Relaxed structures: P-62m Pd2Ge(10-10) on Fm-3m TiN(100)

2 cells of Pd2Ge(10-10) on 5 of TiN(100), with [0001] along [01-3]; the film is strained by +0.4% and −4.0% in the plane and +2.8% along its normal. The learned potential PET-MAD placed the film on the substrate, for up to three pairs of terminations. DFT then relaxed up to 6 Å on each side of the interface, with the rest of the substrate held and the rest of the film rigid, and the same atoms of each slab alone.

The interface (12 Ge, 30 N, 24 Pd and 30 Ti atoms), relaxed in r2SCAN+rVV10:
96
Lattice="2.9929 5.9858 0 -5.9858 2.9929 0 0 0 38.4" pbc="T T F"
N -5.984 2.993 7.675
N -2.991 2.993 7.675
N 0.001 2.993 7.675
N -2.991 5.985 7.675
N 0.001 5.985 7.675
Ti -1.496 1.494 7.857
Ti -4.489 4.487 7.857
Ti -1.496 4.487 7.857
Ti 1.497 4.487 7.857
Ti -1.496 7.48 7.857
N -1.497 1.495 9.838
N -4.49 4.488 9.838
N -1.497 4.488 9.838
N 1.496 4.488 9.838
N -1.497 7.481 9.838
Ti -2.995 2.991 9.858
Ti -0.002 2.991 9.858
Ti -2.995 5.984 9.858
Ti -0.002 5.984 9.858
Ti 2.991 5.984 9.858
Ti -1.499 1.496 11.938
Ti -4.492 4.489 11.938
Ti -1.499 4.489 11.938
Ti 1.494 4.489 11.938
Ti -1.499 7.482 11.938
N -2.993 2.992 11.968
N 0 2.992 11.968
N -2.993 5.984 11.968
N 0 5.985 11.968
N 2.992 5.984 11.968
N -1.497 1.495 14.043
N -4.488 4.485 14.043
N 1.496 4.489 14.044
Ti -2.995 2.994 14.076
Ti 0.006 2.989 14.072
N -1.499 4.489 14.054
Ti -2.994 5.988 14.08
Ti 0.001 5.981 14.082
Ti 2.991 5.985 14.072
N -1.495 7.481 14.059
Ti -1.486 1.489 16.162
N -2.995 2.988 16.216
N 0 2.99 16.19
Ti -4.493 4.488 16.16
Ti -1.497 4.481 16.166
Ti 1.502 4.483 16.164
N -2.989 5.98 16.223
N 0.003 5.982 16.211
Ti -1.501 7.48 16.173
N -2.989 8.972 16.219
N -1.482 1.522 18.206
N -4.497 4.479 18.237
Ti -3.002 2.982 18.269
Ti 0.003 2.96 18.269
N -1.503 4.486 18.27
N 1.497 4.465 18.25
Ti -3.022 6.003 18.287
Ti 0.051 5.956 18.252
Ti 2.976 5.984 18.328
N -1.486 7.48 18.29
Pd -2.143 4.474 20.436
Pd -0.924 7.309 20.417
Ge 1.403 6.324 20.863
Ge -0.064 3.187 20.973
Pd -5.046 3.846 21.011
Pd -3.564 6.844 21.174
Pd -2.051 2.367 22.409
Pd -0.378 5.323 22.44
Ge -3.033 4.769 22.698
Ge -1.569 7.709 22.759
Pd 0.736 2.771 23.219
Pd 2.296 5.91 23.167
Pd -1.674 4.097 24.702
Ge 0.726 4.748 24.739
Pd -2.969 6.591 24.731
Pd -0.197 7.041 24.729
Ge -0.843 1.773 24.8
Pd -4.434 3.57 24.791
Pd 0.751 2.856 26.37
Pd 2.248 5.849 26.37
Ge -3.035 4.751 26.716
Ge -1.539 7.744 26.716
Pd -1.997 2.357 27.036
Pd -0.501 5.35 27.036
Pd -4.931 3.825 28.334
Pd -3.435 6.818 28.334
Ge -0.002 3.233 28.705
Ge 1.494 6.226 28.705
Pd -2.237 4.35 29.057
Pd -0.741 7.343 29.057
Pd -1.359 2.04 30.402
Pd 0.137 5.033 30.402
Pd -4.507 5.486 30.634
Pd -3.011 8.479 30.634
Ge -3.644 3.184 30.728
Ge -2.147 6.177 30.728

The strained slab of P-62m Pd2Ge(10-10) alone (12 Ge and 24 Pd atoms), relaxed in r2SCAN+rVV10:
36
Lattice="2.9929 5.9858 0 -5.9858 2.9929 0 0 0 24" pbc="T T F"
Pd -2.15 4.465 6.903
Pd -0.788 7.188 6.904
Ge -0.059 3.172 7.242
Ge 1.501 6.292 7.242
Pd -4.937 3.819 7.501
Pd -3.587 6.886 7.538
Pd -1.987 2.345 8.833
Pd -0.318 5.251 8.832
Ge -3.008 4.75 9.12
Ge -1.53 7.706 9.12
Pd 0.76 2.753 9.576
Pd 2.327 5.888 9.576
Pd -1.652 4.087 11.11
Ge 0.747 4.719 11.118
Pd -2.952 6.568 11.092
Pd -0.187 7.017 11.11
Ge -0.819 1.761 11.175
Pd -4.408 3.555 11.175
Pd 0.773 2.836 12.753
Pd 2.269 5.829 12.753
Ge -3.013 4.731 13.1
Ge -1.517 7.724 13.1
Pd -1.976 2.337 13.419
Pd -0.479 5.33 13.419
Pd -4.91 3.805 14.717
Pd -3.413 6.798 14.717
Ge 0.02 3.213 15.088
Ge 1.516 6.205 15.088
Pd -2.215 4.33 15.441
Pd -0.719 7.323 15.441
Pd -1.337 2.02 16.785
Pd 0.159 5.013 16.785
Pd -4.485 5.466 17.017
Pd -2.989 8.459 17.017
Ge -3.622 3.164 17.111
Ge -2.126 6.157 17.111

The interface (12 Ge, 30 N, 24 Pd and 30 Ti atoms), relaxed in r2SCAN+rVV10:
96
Lattice="2.9929 5.9858 0 -5.9858 2.9929 0 0 0 38.4" pbc="T T F"
N -5.984 2.993 7.628
N -2.991 2.993 7.628
N 0.001 2.993 7.628
N -2.991 5.985 7.628
N 0.001 5.985 7.628
Ti -1.496 1.494 7.811
Ti -4.489 4.487 7.811
Ti -1.496 4.487 7.811
Ti 1.497 4.487 7.811
Ti -1.496 7.48 7.811
N -1.497 1.495 9.792
Ti -2.995 2.991 9.812
Ti -0.002 2.991 9.812
N -4.49 4.488 9.792
N -1.497 4.488 9.792
N 1.496 4.488 9.792
Ti -2.995 5.984 9.812
Ti -0.002 5.984 9.812
Ti 2.991 5.984 9.812
N -1.497 7.481 9.792
Ti -1.499 1.496 11.892
N -2.993 2.992 11.921
N 0 2.992 11.921
Ti -4.492 4.489 11.892
Ti -1.499 4.489 11.892
Ti 1.494 4.489 11.892
N -2.993 5.984 11.921
N 0 5.985 11.921
N 2.992 5.984 11.921
Ti -1.499 7.482 11.892
N -1.492 1.496 14.008
Ti -5.983 2.993 14.033
Ti -2.985 2.999 14.031
Ti 0.005 2.996 14.032
N -4.489 4.489 14
N -1.494 4.489 14.002
N 1.498 4.492 13.998
Ti -2.996 5.985 14.033
Ti -0.001 5.982 14.031
N -1.493 7.484 13.997
Ti -1.502 1.505 16.12
N -2.986 2.996 16.147
Ti -4.473 4.477 16.116
Ti -1.49 4.49 16.115
Ti 1.506 4.489 16.114
Ti -1.483 7.483 16.121
N -5.983 2.995 16.167
N 0.01 2.989 16.166
N -2.984 5.991 16.169
N 0.009 5.984 16.158
N -1.485 1.492 18.227
Ti -5.97 2.985 18.211
Ti -2.962 3.005 18.226
Ti 0.059 2.976 18.215
N -4.487 4.505 18.241
N -1.474 4.48 18.232
N 1.514 4.487 18.209
Ti -2.99 6.009 18.219
Ti -0.025 5.96 18.211
N -1.481 7.509 18.169
Pd -1.918 1.198 20.404
Pd -0.654 4.218 20.57
Ge -1.439 6.622 20.84
Pd -3.686 7.575 20.819
Pd 0.814 1.713 20.872
Ge -3.055 3.449 20.919
Ge -0.65 0.508 22.567
Ge 0.777 3.538 22.601
Pd -2.899 5.364 22.613
Pd -4.437 2.397 22.705
Pd -0.043 5.902 22.747
Pd -1.606 2.787 22.801
Pd 0.828 1.665 24.272
Pd -3.677 7.608 24.264
Ge -2.98 3.558 24.701
Ge -1.486 6.519 24.675
Pd -0.392 4.135 25.002
Pd -1.858 1.107 25.06
Pd -4.869 2.618 26.258
Pd -3.373 5.611 26.258
Ge 0.022 2.045 26.624
Ge 1.519 5.038 26.624
Pd -2.161 3.135 27.008
Pd -0.665 6.128 27.008
Pd -4.537 4.322 28.505
Pd -3.04 7.315 28.505
Pd -1.381 0.875 28.642
Pd 0.116 3.867 28.642
Ge -3.655 2.01 28.689
Ge -2.158 5.003 28.689
Pd -2.176 3.143 30.31
Pd -0.679 6.135 30.31
Ge 0.031 2.039 30.509
Ge 1.528 5.032 30.509
Pd -5.083 2.724 30.745
Pd -3.587 5.717 30.745

The strained slab of P-62m Pd2Ge(10-10) alone (12 Ge and 24 Pd atoms), relaxed in r2SCAN+rVV10:
36
Lattice="2.9929 5.9858 0 -5.9858 2.9929 0 0 0 24" pbc="T T F"
Pd -2.104 1.253 6.934
Pd -0.61 4.247 6.931
Ge -2.98 3.558 7.108
Ge -1.481 6.556 7.108
Pd 0.801 1.662 7.345
Pd 2.305 4.67 7.345
Ge -0.692 0.547 8.968
Pd -4.383 2.392 8.996
Ge 0.808 3.538 8.954
Pd -2.888 5.386 8.983
Pd -1.579 2.864 9.152
Pd -0.085 5.853 9.152
Pd -5.143 4.648 10.625
Pd -3.651 7.633 10.625
Ge -2.969 3.557 11.033
Ge -1.474 6.548 11.033
Pd -1.851 1.127 11.398
Pd -0.356 4.12 11.4
Pd -4.867 2.634 12.61
Pd -3.37 5.627 12.61
Ge 0.024 2.062 12.976
Ge 1.521 5.055 12.976
Pd -2.159 3.151 13.36
Pd -0.662 6.144 13.36
Pd -4.534 4.338 14.857
Pd -3.038 7.331 14.857
Pd -1.378 0.891 14.994
Ge -3.652 2.027 15.041
Pd 0.118 3.884 14.994
Ge -2.156 5.02 15.041
Pd -2.174 3.159 16.662
Pd -0.677 6.152 16.662
Ge 0.034 2.055 16.861
Ge 1.53 5.048 16.861
Pd -5.081 2.74 17.097
Pd -3.585 5.733 17.097

The interface (12 Ge, 30 N, 24 Pd and 30 Ti atoms), relaxed in r2SCAN+rVV10:
96
Lattice="2.9929 5.9858 0 -5.9858 2.9929 0 0 0 38.4" pbc="T T F"
N -5.984 2.993 7.566
N -2.991 2.993 7.566
N 0.001 2.993 7.566
N -2.991 5.985 7.566
N 0.001 5.985 7.566
Ti -1.496 1.494 7.748
Ti -4.489 4.487 7.748
Ti -1.496 4.487 7.748
Ti 1.497 4.487 7.748
Ti -1.496 7.48 7.748
N -1.497 1.495 9.729
Ti -2.995 2.991 9.749
Ti -0.002 2.991 9.749
N -4.49 4.488 9.729
N -1.497 4.488 9.729
N 1.496 4.488 9.729
Ti -2.995 5.984 9.749
Ti -0.002 5.984 9.749
Ti 2.991 5.984 9.749
N -1.497 7.481 9.729
Ti -1.499 1.496 11.829
Ti -4.492 4.489 11.829
Ti -1.499 4.489 11.829
Ti 1.494 4.489 11.829
Ti -1.499 7.482 11.829
N -2.993 2.992 11.859
N 0 2.992 11.859
N -2.993 5.984 11.859
N 0 5.985 11.859
N 2.992 5.984 11.859
N -1.496 1.502 13.934
N -4.489 4.499 13.936
N -1.493 4.495 13.933
N 1.5 4.494 13.947
N -1.497 7.488 13.94
Ti 0 0.005 13.968
Ti -2.998 2.998 13.968
Ti 0.003 2.996 13.97
Ti -2.989 5.998 13.966
Ti 0.006 5.992 13.972
N 0 0.018 16.108
Ti -1.497 1.528 16.053
N -2.988 3.007 16.083
N 0.007 3.007 16.106
Ti -4.474 4.492 16.059
Ti -1.509 4.506 16.061
Ti 1.502 4.5 16.052
N -2.992 6.005 16.108
N 0.002 5.998 16.091
Ti -1.486 7.502 16.053
N -1.5 1.498 18.143
N -4.488 4.516 18.14
N -1.475 4.492 18.089
Ti 0.018 5.992 18.128
Ti -0.021 0.052 18.177
Ti -3.015 3.04 18.167
Ti 0 2.985 18.155
N 1.499 4.513 18.192
Ti -2.962 6.034 18.186
N -1.507 7.524 18.175
Pd 1.229 4.489 20.418
Pd -1.876 7.958 20.529
Pd -3.376 4.974 20.658
Ge -1.005 5.599 20.718
Ge -2.389 2.669 20.797
Pd -0.134 1.542 20.917
Pd 0.572 6.663 22.285
Pd -0.848 3.812 22.356
Ge 1.326 2.721 22.643
Ge 2.79 5.597 22.567
Pd -3.631 3.216 22.942
Pd -2.138 6.271 22.947
Pd -0.661 1.751 24.28
Pd 0.876 4.757 24.319
Ge -1.701 4.159 24.644
Ge -0.207 7.142 24.622
Pd -3.889 5.235 24.95
Pd -2.386 8.254 24.946
Ge 0.539 1.164 26.569
Pd -3.105 2.985 26.577
Pd -0.342 3.476 26.608
Ge 2.035 4.157 26.569
Pd -1.609 5.978 26.577
Pd 1.154 6.468 26.608
Pd -3.886 5.245 28.15
Pd -2.39 8.238 28.15
Ge -1.699 4.152 28.608
Ge -0.203 7.145 28.608
Pd -0.603 1.733 28.875
Pd 0.894 4.726 28.875
Pd -3.697 3.276 30.163
Pd -2.201 6.269 30.163
Ge 1.28 2.666 30.478
Ge 2.776 5.659 30.478
Pd -0.905 3.755 30.838
Pd 0.592 6.748 30.838

The strained slab of P-62m Pd2Ge(10-10) alone (12 Ge and 24 Pd atoms), relaxed in r2SCAN+rVV10:
36
Lattice="2.9929 5.9858 0 -5.9858 2.9929 0 0 0 24" pbc="T T F"
Ge -2.307 2.654 6.899
Ge -0.81 5.646 6.902
Pd -3.186 4.965 6.963
Pd -1.69 7.956 6.963
Pd -0.045 1.523 7.223
Pd 1.45 4.517 7.226
Pd -0.888 3.812 8.569
Pd 0.61 6.809 8.569
Ge -4.627 5.684 8.912
Ge -3.13 8.678 8.912
Pd -3.564 3.283 9.261
Pd -2.063 6.273 9.262
Pd -0.645 1.823 10.575
Pd 0.85 4.817 10.574
Ge -1.695 4.218 10.9
Ge -0.198 7.212 10.9
Pd -3.884 5.314 11.242
Pd -2.388 8.306 11.242
Ge 0.543 1.229 12.848
Ge 2.04 4.222 12.848
Pd -3.101 3.05 12.856
Pd -0.338 3.541 12.887
Pd -1.605 6.043 12.856
Pd 1.158 6.534 12.887
Pd -3.882 5.311 14.429
Pd -2.385 8.304 14.429
Ge -1.695 4.218 14.887
Ge -0.199 7.21 14.887
Pd -0.599 1.798 15.154
Pd 0.898 4.791 15.154
Pd -3.693 3.341 16.442
Pd -2.196 6.334 16.442
Ge 1.284 2.731 16.757
Ge 2.78 5.724 16.757
Pd -0.901 3.82 17.117
Pd 0.596 6.813 17.117
